Relaxed surfaces of Cs2RbFeF6 (Fm-3m)

Miller indices refer to the conventional cell with roughly a = 9.2 Å. A slab's termination, or an adsorbate's site, needn't be the most stable one. Unless it was free, the lattice is the bulk crystal's, which may come from another functional.

A (110) slab (16 Cs, 48 F, 8 Fe and 8 Rb atoms), relaxed in r2SCAN+U:
80
Lattice="11.3035 0 0 3.7678 10.657 0 0 0 28.922" pbc="T T F"
F 4.612 1.47 8.472
F 2.924 3.858 8.472
F 12.147 6.799 8.472
F 10.46 9.187 8.472
Rb 0 0 9.371
Rb 7.536 5.329 9.371
Cs 7.285 1.155 9.69
Fe 3.768 2.664 9.679
Cs 11.554 4.174 9.69
Cs 3.517 6.483 9.69
Fe 11.303 7.993 9.679
Cs 7.787 9.502 9.69
F 2.157 1.524 9.784
F 5.378 3.804 9.784
F 9.693 6.853 9.784
F 12.914 9.133 9.784
F 4.552 1.556 11.151
F 10.211 1.555 11.217
F 2.984 3.772 11.151
F 8.628 3.773 11.217
F 6.443 6.884 11.217
F 12.088 6.885 11.151
F 4.86 9.102 11.217
F 10.519 9.101 11.151
Fe 9.42 2.664 12.629
Fe 5.652 7.993 12.629
F 7.833 1.535 12.663
F 11.006 3.794 12.663
F 4.065 6.863 12.663
F 7.238 9.122 12.663
Cs 1.9 1.344 12.799
Cs 5.636 3.984 12.799
Cs 9.436 6.673 12.799
Cs 13.171 9.313 12.799
Rb 5.652 0 13.035
Rb 1.884 5.329 13.035
F 10.225 1.535 13.992
F 8.614 3.793 13.992
F 6.457 6.864 13.992
F 4.846 9.122 13.992
F 4.573 1.535 14.93
F 2.963 3.793 14.93
F 12.109 6.864 14.93
F 10.498 9.122 14.93
Rb 0 0 15.887
Rb 7.536 5.329 15.887
Cs 7.552 1.344 16.123
Cs 11.288 3.984 16.123
Cs 3.784 6.673 16.123
Cs 7.52 9.313 16.123
F 2.182 1.535 16.259
Fe 3.768 2.664 16.293
F 5.354 3.794 16.259
F 9.717 6.863 16.259
Fe 11.303 7.993 16.293
F 12.89 9.122 16.259
F 4.56 1.555 17.705
F 2.976 3.773 17.705
F 12.095 6.884 17.705
F 10.512 9.102 17.705
F 10.204 1.556 17.771
F 8.635 3.772 17.771
F 6.436 6.885 17.771
F 4.867 9.101 17.771
F 7.809 1.524 19.138
F 11.03 3.804 19.138
F 4.041 6.853 19.138
F 7.262 9.133 19.138
Cs 1.633 1.155 19.232
Fe 9.42 2.664 19.243
Cs 5.903 4.174 19.232
Cs 9.169 6.483 19.232
Fe 5.652 7.993 19.243
Cs 13.438 9.502 19.232
Rb 5.652 0 19.551
Rb 1.884 5.329 19.551
F 10.263 1.47 20.449
F 8.576 3.858 20.449
F 6.496 6.799 20.449
F 4.808 9.187 20.449

A (100) slab (12 Cs, 36 F, 6 Fe and 6 Rb atoms), relaxed in r2SCAN+U with the first 20 atoms held:
60
Lattice="6.5261 0 0 0 13.0521 0 0 0 28.2773" pbc="T T F"
Fe 0 0 12.805
F 1.376 1.376 12.805
F 5.15 1.376 12.805
Rb 3.263 3.263 12.805
F 1.376 5.15 12.805
F 5.15 5.15 12.805
Fe 0 6.526 12.805
F 1.376 7.902 12.805
F 5.15 7.902 12.805
Rb 3.263 9.789 12.805
F 1.376 11.676 12.805
F 5.15 11.676 12.805
F 0 0 14.751
F 0 6.526 14.751
Cs 3.263 0 15.112
Cs 0 3.263 15.112
Cs 3.263 6.526 15.112
Cs 0 9.789 15.112
F 3.263 3.263 15.473
F 3.263 9.789 15.473
Rb 0 0.001 7.874
Rb 0 6.527 7.874
F 1.929 1.93 8.2
F 4.597 1.93 8.2
F 1.929 4.598 8.197
F 4.597 4.598 8.197
F 1.929 8.456 8.2
F 4.597 8.456 8.2
F 1.929 11.124 8.197
F 4.597 11.124 8.197
Fe 3.263 3.264 8.396
Fe 3.263 9.79 8.396
F 3.263 3.267 10.263
F 3.263 9.793 10.263
Cs 3.263 0.001 10.464
Cs 0 3.264 10.465
Cs 3.263 6.527 10.464
Cs 0 9.79 10.464
F 0 0 10.824
F 0 6.526 10.824
Rb 0 0.028 17.446
F 1.889 1.903 17.434
F 4.637 1.903 17.434
Fe 3.263 3.278 17.429
F 1.889 4.658 17.396
F 4.637 4.658 17.396
Rb 0 6.554 17.446
F 1.889 8.429 17.434
F 4.637 8.429 17.434
Fe 3.263 9.804 17.429
F 1.889 11.184 17.396
F 4.637 11.184 17.396
F 3.263 3.31 19.373
F 3.263 9.836 19.373
Cs 0 3.373 19.58
Cs 3.263 6.492 19.573
Cs 0 9.899 19.58
Cs 3.263 13.017 19.573
F 0 6.238 20.04
F 0 12.763 20.04

A (111) slab (8 Cs, 24 F, 4 Fe and 4 Rb atoms), relaxed in r2SCAN+U with the first 18 atoms held:
40
Lattice="6.5261 0 0 0 11.3035 0 0 0 27.037" pbc="T T F"
F 1.376 2.973 11.978
F 5.15 2.973 11.978
F 0 5.357 11.978
F 1.887 8.625 11.978
F 4.639 8.625 11.978
F 3.263 11.009 11.978
Cs 0 0 12.186
Cs 3.263 5.652 12.186
Rb 3.263 1.884 13.519
Rb 0 7.536 13.519
Cs 0 3.768 14.851
Cs 3.263 9.42 14.851
F 1.376 0.795 15.059
F 5.15 0.795 15.059
F 3.263 4.062 15.059
F 1.887 6.446 15.059
F 4.639 6.446 15.059
F 0 9.714 15.059
Rb 0 11.274 8.268
F 0 2.099 9.747
Cs 0 7.306 9.732
F 3.263 7.856 9.742
F 1.855 10.284 9.739
F 4.671 10.284 9.739
Cs 3.263 2.161 9.803
F 1.399 4.539 9.768
F 5.127 4.539 9.768
Fe 0 3.768 10.82
Fe 3.263 9.418 10.821
Fe 0 0 16.217
Fe 3.263 5.653 16.216
Cs 3.263 1.608 17.234
F 0 1.67 17.29
F 1.855 4.786 17.297
F 4.671 4.786 17.297
F 3.263 7.214 17.296
Cs 0 7.766 17.305
F 1.399 10.533 17.269
F 5.127 10.533 17.269
Rb 0 3.798 18.769

A (210) slab (20 Cs, 60 F, 10 Fe and 10 Rb atoms), relaxed in r2SCAN+U with the first 32 atoms held:
100
Lattice="11.3035 0 0 3.7678 16.8502 0 0 0 26.6986" pbc="T T F"
F 2.679 1.198 11.608
F 10.214 9.623 11.608
F 9.125 4.081 12.156
F 5.357 12.506 12.156
Cs 5.652 0 12.317
Cs 3.768 4.213 12.317
Cs 1.884 8.425 12.317
Cs 11.303 12.638 12.317
F 0.295 0.132 12.479
F 7.83 8.557 12.479
F 6.741 3.015 13.027
F 2.973 11.44 13.027
Fe 1.884 0.843 13.349
F 1.089 2.619 13.349
Rb 11.303 5.055 13.349
F 10.214 7.491 13.349
Fe 9.42 9.268 13.349
F 8.625 11.045 13.349
Rb 7.536 13.48 13.349
F 6.446 15.916 13.349
F 4.563 7.095 13.672
F 12.098 15.521 13.672
F 3.473 1.553 14.22
F 11.009 9.978 14.22
Cs 9.42 1.685 14.381
Cs 7.536 5.898 14.381
Cs 5.652 10.11 14.381
Cs 3.768 14.323 14.381
F 2.178 6.029 14.543
F 9.714 14.454 14.543
F 1.089 0.487 15.09
F 8.625 8.912 15.09
Cs 6.204 5.357 8.359
Cs 13.74 13.782 8.359
F 11.632 5.135 8.479
F 7.864 13.561 8.479
F 7.297 7.878 9.113
F 14.833 16.303 9.113
Rb 3.856 1.595 9.173
Rb 11.391 10.02 9.173
F 2.597 3.986 9.277
F 3.601 6.427 9.345
F 12.434 7.542 9.346
F 10.133 12.411 9.277
F 11.137 14.851 9.345
F 8.667 15.967 9.345
Fe 1.831 5.755 9.368
Fe 9.367 14.18 9.368
F 8.335 3.827 9.587
F 4.567 12.252 9.587
Cs 11.073 2.391 10.106
Cs 7.305 10.816 10.105
F 5.864 2.794 10.409
Cs 9.463 6.642 10.414
F 13.4 11.219 10.409
Cs 5.695 15.067 10.414
Rb 5.557 7.626 11.136
Rb 13.093 16.052 11.136
F 1.399 5.592 11.186
F 8.935 14.017 11.186
F 8.285 1.618 11.333
Fe 7.512 3.39 11.279
F 6.733 5.197 11.344
F 4.517 10.044 11.333
Fe 3.744 11.815 11.279
F 14.269 13.622 11.344
F 6.786 0.067 15.366
F 4.57 4.913 15.354
Fe 3.792 6.72 15.42
F 3.018 8.492 15.366
F 12.106 13.338 15.355
Fe 11.328 15.146 15.42
F 9.904 4.519 15.512
F 6.136 12.944 15.512
Rb 5.746 2.484 15.563
Rb 13.282 10.909 15.563
Cs 1.84 3.469 16.285
F 5.439 7.316 16.29
Cs 9.376 11.894 16.285
F 12.975 15.741 16.29
Cs 11.534 7.719 16.593
Cs 7.766 16.144 16.593
F 2.968 6.283 17.112
F 10.504 14.709 17.112
Fe 9.472 4.355 17.33
Fe 5.705 12.781 17.33
F 10.172 2.568 17.353
F 7.703 3.684 17.354
F 8.706 6.124 17.422
F 6.405 10.993 17.353
F 3.935 12.109 17.354
F 4.938 14.549 17.421
Rb 11.216 0.09 17.525
Rb 7.448 8.515 17.525
F 4.006 2.232 17.586
F 11.542 10.657 17.586
F 10.975 4.975 18.219
F 7.207 13.4 18.219
Cs 5.1 4.753 18.34
Cs 12.635 13.179 18.34
